Relaxed crystal structures

MoTeO6 (P21/c), relaxed in r2SCAN+U:
{"group": "P2_1/c", "cell": {"a": 14.405, "b": 5.062, "c": 5.311, "beta": 93.61}, "sites": [["Te", "2a", 0, 0, 0], ["Te", "2b", 0.5, 0, 0], ["Mo", "4e", 0.25, -0.0116, 0.0678], ["O", "4e", 0.9678, 0.3081, 0.1923], ["O", "4e", 0.4685, 0.3086, 0.192], ["O", "4e", 0.1261, 0.1152, 0.0042], ["O", "4e", 0.3737, 0.8914, -0.0038], ["O", "4e", 0.2768, 0.1825, 0.3304], ["O", "4e", 0.2224, 0.6879, 0.2012]]}

MoTeO6 (P21/c), relaxed in r2SCANh:
{"group": "P2_1/c", "cell": {"a": 14.344, "b": 5.052, "c": 5.294, "beta": 93.57}, "sites": [["Te", "2a", 0, 0, 0], ["Te", "2b", 0.5, 0, 0], ["Mo", "4e", 0.25, -0.0123, 0.0708], ["O", "4e", 0.9687, 0.3058, 0.1944], ["O", "4e", 0.4696, 0.3065, 0.1939], ["O", "4e", 0.1261, 0.113, 0.0048], ["O", "4e", 0.3735, 0.8945, -0.0044], ["O", "4e", 0.2766, 0.1805, 0.3323], ["O", "4e", 0.2226, 0.6877, 0.2017]]}

MoTeO6 (P21/c), relaxed in r2SCAN+U:
{"group": "P2_1/c", "cell": {"a": 5.237, "b": 10.009, "c": 7.379, "beta": 93.32}, "sites": [["Te", "2a", 0, 0, 0], ["Te", "2c", 0, 0, 0.5], ["Mo", "4e", 0.5006, 0.2435, 0.0355], ["O", "4e", 0.1993, 0.1533, 0.9446], ["O", "4e", 0.3044, 0.9005, 0.0566], ["O", "4e", 0.1984, 0.6517, 0.9422], ["O", "4e", 0.3036, 0.4009, 0.0585], ["O", "4e", 0, 0.0619, 0.2506], ["O", "4e", 0.5007, 0.19, 0.2552]]}
